Relaxed structures: P4/mmm FeNi(100) on P-31m Ta2N(10-10)

6 cells of FeNi(100) on 2 of Ta2N(10-10), with [010] along [0001]; the film is strained by −0.5% and −1.5% in the plane and +1.1% along its normal. The learned potential PET-MAD placed the film on the substrate, for up to three pairs of terminations. DFT then relaxed up to 6 Å on each side of the interface, with the rest of the substrate held and the rest of the film rigid, and the same atoms of each slab alone.

The interface (30 Fe, 18 N, 30 Ni and 36 Ta atoms), relaxed in r2SCAN+rVV10:
114
Lattice="4.9232 0 0 0 10.5583 0 0 0 40.32" pbc="T T F"
N 2.459 2.641 7.436
N 2.459 7.92 7.436
Ta 3.489 0.927 7.59
Ta 1.423 4.347 7.582
Ta 3.489 6.206 7.59
Ta 1.423 9.627 7.582
N 0 0.001 8.895
N 0 5.28 8.895
Ta 1.209 1.736 8.966
Ta 3.714 3.539 8.962
Ta 1.209 7.015 8.966
Ta 3.714 8.819 8.962
Ta 3.705 0.862 10.495
N 2.462 2.643 10.489
Ta 1.208 4.417 10.494
Ta 3.705 6.142 10.495
N 2.462 7.922 10.489
Ta 1.208 9.696 10.494
Ta 1.22 1.767 12.022
Ta 3.703 3.51 12.02
N 2.462 5.278 12.018
Ta 1.22 7.046 12.022
Ta 3.703 8.789 12.02
N 2.462 10.557 12.018
Ta 3.71 0.88 13.543
N 0 2.64 13.543
Ta 1.213 4.399 13.543
Ta 3.71 6.159 13.543
N 0 7.919 13.543
Ta 1.213 9.678 13.543
Ta 1.222 7.035 15.048
Ta 3.703 8.803 15.048
N 2.469 0.01 15.07
Ta 1.215 1.767 15.082
Ta 3.708 3.51 15.081
N 2.455 5.269 15.07
Ta 3.704 0.882 16.622
N 2.462 2.639 16.627
Ta 1.219 4.396 16.621
Ta 3.727 6.153 16.559
N 2.462 7.919 16.565
Ta 1.197 9.684 16.561
Ta 1.171 7.043 18.095
Ta 3.752 8.793 18.096
N 4.899 0.033 18.181
Ta 1.183 1.789 18.18
Ta 3.739 3.489 18.18
N 0.025 5.246 18.177
Ta 3.547 6.184 19.464
N 2.461 7.916 19.451
Ta 1.375 9.648 19.469
N 2.458 2.641 19.591
Ta 3.571 0.833 19.725
Ta 1.347 4.449 19.724
Fe 4.897 2.659 21.318
Fe 2.441 2.638 21.528
Fe 4.9 6.261 21.618
Fe 4.911 9.604 21.616
Fe 2.413 6.264 21.689
Fe 2.473 9.619 21.709
Ni 1.222 0.893 22.698
Ni 3.699 0.921 22.67
Ni 1.189 4.388 22.659
Ni 3.655 4.416 22.681
Ni 3.683 7.915 22.901
Ni 1.2 7.955 22.9
Fe 2.441 2.656 24.018
Fe 4.904 2.659 23.966
Fe 2.431 6.136 24.088
Fe 4.906 6.131 24.067
Fe 2.45 9.731 24.099
Fe 4.9 9.733 24.07
Ni 1.207 0.926 25.282
Ni 3.676 0.927 25.278
Ni 1.209 4.384 25.277
Ni 3.675 4.386 25.278
Ni 1.209 7.933 25.335
Ni 3.674 7.933 25.335
Fe 2.442 2.655 26.565
Fe 4.904 2.656 26.563
Fe 2.442 6.16 26.564
Fe 4.905 6.161 26.557
Fe 2.443 9.707 26.567
Fe 4.903 9.707 26.559
Ni 1.212 0.895 27.798
Ni 3.674 0.895 27.798
Ni 1.212 4.415 27.798
Ni 3.674 4.415 27.798
Ni 1.212 7.934 27.798
Ni 3.674 7.934 27.798
Fe 2.443 2.655 29.06
Fe 4.904 2.655 29.06
Fe 2.443 6.174 29.06
Fe 4.904 6.174 29.06
Fe 2.443 9.694 29.06
Fe 4.904 9.694 29.06
Ni 1.212 0.895 30.322
Ni 3.674 0.895 30.322
Ni 1.212 4.415 30.322
Ni 3.674 4.415 30.322
Ni 1.212 7.934 30.322
Ni 3.674 7.934 30.322
Fe 2.443 2.655 31.584
Fe 4.904 2.655 31.584
Fe 2.443 6.174 31.584
Fe 4.904 6.174 31.584
Fe 2.443 9.694 31.584
Fe 4.904 9.694 31.584
Ni 1.212 0.895 32.847
Ni 3.674 0.895 32.847
Ni 1.212 4.415 32.847
Ni 3.674 4.415 32.847
Ni 1.212 7.934 32.847
Ni 3.674 7.934 32.847

The strained slab of P4/mmm FeNi(100) alone (30 Fe and 30 Ni atoms), relaxed in r2SCAN+rVV10:
60
Lattice="4.9232 0 0 0 10.5583 0 0 0 25.6" pbc="T T F"
Fe 0.01 2.651 7.227
Fe 2.471 2.651 7.227
Fe 0.01 6.171 7.227
Fe 2.471 6.171 7.227
Fe 0.01 9.69 7.227
Fe 2.471 9.69 7.227
Ni 1.24 0.892 8.35
Ni 3.702 0.892 8.35
Ni 1.24 4.411 8.35
Ni 3.702 4.411 8.35
Ni 1.24 7.931 8.35
Ni 3.702 7.931 8.35
Fe 0.009 2.651 9.646
Fe 2.471 2.651 9.646
Fe 0.009 6.171 9.646
Fe 2.471 6.171 9.646
Fe 0.009 9.69 9.646
Fe 2.471 9.69 9.646
Ni 1.239 0.892 10.905
Ni 3.701 0.892 10.905
Ni 1.239 4.411 10.905
Ni 3.701 4.411 10.905
Ni 1.239 7.931 10.905
Ni 3.701 7.931 10.905
Fe 0.007 2.651 12.163
Fe 2.469 2.651 12.163
Fe 0.007 6.171 12.163
Fe 2.469 6.171 12.163
Fe 0.007 9.69 12.163
Fe 2.469 9.69 12.163
Ni 1.237 0.891 13.431
Ni 3.699 0.891 13.431
Ni 1.237 4.411 13.431
Ni 3.699 4.411 13.431
Ni 1.237 7.93 13.431
Ni 3.699 7.93 13.431
Fe 0.006 2.651 14.693
Fe 2.468 2.651 14.693
Fe 0.006 6.171 14.693
Fe 2.468 6.171 14.693
Fe 0.006 9.69 14.693
Fe 2.468 9.69 14.693
Ni 1.237 0.891 15.955
Ni 3.699 0.891 15.955
Ni 1.237 4.411 15.955
Ni 3.699 4.411 15.955
Ni 1.237 7.93 15.955
Ni 3.699 7.93 15.955
Fe 0.006 2.651 17.217
Fe 2.468 2.651 17.217
Fe 0.006 6.171 17.217
Fe 2.468 6.171 17.217
Fe 0.006 9.69 17.217
Fe 2.468 9.69 17.217
Ni 1.237 0.891 18.48
Ni 3.699 0.891 18.48
Ni 1.237 4.411 18.48
Ni 3.699 4.411 18.48
Ni 1.237 7.93 18.48
Ni 3.699 7.93 18.48

The interface (30 Fe, 18 N, 30 Ni and 36 Ta atoms), relaxed in r2SCAN+rVV10:
114
Lattice="4.9232 0 0 0 10.5583 0 0 0 40.32" pbc="T T F"
N 2.459 2.641 7.451
N 2.459 7.92 7.451
Ta 3.489 0.927 7.605
Ta 1.423 4.347 7.597
Ta 3.489 6.206 7.605
Ta 1.423 9.627 7.597
N 0 0.001 8.91
N 0 5.28 8.91
Ta 1.209 1.736 8.981
Ta 3.714 3.539 8.977
Ta 1.209 7.015 8.981
Ta 3.714 8.819 8.977
Ta 3.705 0.862 10.51
N 2.462 2.643 10.504
Ta 1.208 4.417 10.509
Ta 3.705 6.142 10.51
N 2.462 7.922 10.504
Ta 1.208 9.696 10.509
Ta 1.22 1.767 12.037
Ta 3.703 3.51 12.035
N 2.462 5.278 12.034
Ta 1.22 7.046 12.037
Ta 3.703 8.789 12.035
N 2.462 10.557 12.034
Ta 3.71 0.88 13.558
N 0 2.64 13.558
Ta 1.213 4.399 13.558
Ta 3.71 6.159 13.558
N 0 7.919 13.558
Ta 1.213 9.678 13.558
Ta 1.221 1.756 15.062
Ta 3.702 3.523 15.062
N 2.467 5.288 15.086
Ta 1.217 7.048 15.094
Ta 3.707 8.789 15.094
N 2.456 10.549 15.086
Ta 3.725 0.88 16.574
N 2.462 2.639 16.578
Ta 1.198 4.399 16.574
Ta 3.705 6.16 16.642
N 2.462 7.919 16.639
Ta 1.218 9.677 16.642
Ta 1.175 1.757 18.104
Ta 3.748 3.521 18.105
N 4.907 5.302 18.203
Ta 1.183 7.054 18.19
Ta 3.741 8.783 18.191
N 0.016 10.535 18.203
N 2.462 2.639 19.439
Ta 3.564 0.928 19.513
Ta 1.359 4.351 19.513
N 2.462 7.919 19.572
Ta 3.554 6.134 19.726
Ta 1.369 9.702 19.726
Ni 4.922 7.92 21.239
Ni 0.03 0.914 21.507
Ni 4.89 4.365 21.506
Ni 2.461 7.918 21.455
Ni 2.364 0.888 21.611
Ni 2.557 4.392 21.612
Fe 1.21 6.162 22.554
Fe 3.704 6.195 22.635
Fe 1.216 9.643 22.635
Fe 3.709 9.676 22.554
Fe 3.701 2.6 22.747
Fe 1.219 2.68 22.747
Ni 2.46 7.919 23.912
Ni 4.922 7.919 23.874
Ni 0.006 0.859 23.981
Ni 2.463 0.857 24.012
Ni 2.457 4.422 24.013
Ni 4.914 4.42 23.981
Fe 1.225 6.18 25.191
Fe 3.691 6.18 25.208
Fe 1.229 9.658 25.208
Fe 3.695 9.658 25.191
Fe 1.229 2.636 25.251
Fe 3.691 2.644 25.25
Ni 2.461 0.861 26.489
Ni 4.919 0.862 26.479
Ni 0 4.418 26.479
Ni 2.459 4.419 26.489
Ni 2.46 7.919 26.465
Ni 4.921 7.919 26.453
Fe 1.229 2.64 27.735
Fe 3.69 2.64 27.735
Fe 1.229 6.159 27.735
Fe 3.69 6.159 27.735
Fe 1.229 9.679 27.735
Fe 3.69 9.679 27.735
Ni 2.46 0.88 28.997
Ni 4.921 0.88 28.997
Ni 2.46 4.399 28.997
Ni 4.921 4.399 28.997
Ni 2.46 7.919 28.997
Ni 4.921 7.919 28.997
Fe 1.229 2.64 30.259
Fe 3.69 2.64 30.259
Fe 1.229 6.159 30.259
Fe 3.69 6.159 30.259
Fe 1.229 9.679 30.259
Fe 3.69 9.679 30.259
Ni 2.46 0.88 31.521
Ni 4.921 0.88 31.521
Ni 2.46 4.399 31.521
Ni 4.921 4.399 31.521
Ni 2.46 7.919 31.521
Ni 4.921 7.919 31.521
Fe 1.229 2.64 32.783
Fe 3.69 2.64 32.783
Fe 1.229 6.159 32.783
Fe 3.69 6.159 32.783
Fe 1.229 9.679 32.783
Fe 3.69 9.679 32.783

The strained slab of P4/mmm FeNi(100) alone (30 Fe and 30 Ni atoms), relaxed in r2SCAN+rVV10:
60
Lattice="4.9232 0 0 0 10.5583 0 0 0 25.6" pbc="T T F"
Ni 2.457 0.88 7.186
Ni 4.919 0.88 7.186
Ni 2.457 4.399 7.186
Ni 4.919 4.399 7.186
Ni 2.457 7.919 7.186
Ni 4.919 7.919 7.186
Fe 1.226 2.64 8.313
Fe 3.688 2.64 8.313
Fe 1.226 6.159 8.313
Fe 3.688 6.159 8.313
Fe 1.226 9.678 8.313
Fe 3.688 9.678 8.313
Ni 2.457 0.88 9.638
Ni 4.919 0.88 9.638
Ni 2.457 4.399 9.638
Ni 4.919 4.399 9.638
Ni 2.457 7.919 9.638
Ni 4.919 7.919 9.638
Fe 1.227 2.639 10.909
Fe 3.688 2.639 10.909
Fe 1.227 6.159 10.909
Fe 3.688 6.159 10.909
Fe 1.227 9.678 10.909
Fe 3.688 9.678 10.909
Ni 2.458 0.879 12.164
Ni 4.919 0.879 12.164
Ni 2.458 4.399 12.164
Ni 4.919 4.399 12.164
Ni 2.458 7.918 12.164
Ni 4.919 7.918 12.164
Fe 1.227 2.639 13.431
Fe 3.689 2.639 13.431
Fe 1.227 6.158 13.431
Fe 3.689 6.158 13.431
Fe 1.227 9.678 13.431
Fe 3.689 9.678 13.431
Ni 2.458 0.879 14.693
Ni 4.919 0.879 14.693
Ni 2.458 4.399 14.693
Ni 4.919 4.399 14.693
Ni 2.458 7.918 14.693
Ni 4.919 7.918 14.693
Fe 1.227 2.639 15.955
Fe 3.689 2.639 15.955
Fe 1.227 6.158 15.955
Fe 3.689 6.158 15.955
Fe 1.227 9.678 15.955
Fe 3.689 9.678 15.955
Ni 2.458 0.879 17.217
Ni 4.919 0.879 17.217
Ni 2.458 4.399 17.217
Ni 4.919 4.399 17.217
Ni 2.458 7.918 17.217
Ni 4.919 7.918 17.217
Fe 1.227 2.639 18.48
Fe 3.689 2.639 18.48
Fe 1.227 6.158 18.48
Fe 3.689 6.158 18.48
Fe 1.227 9.678 18.48
Fe 3.689 9.678 18.48
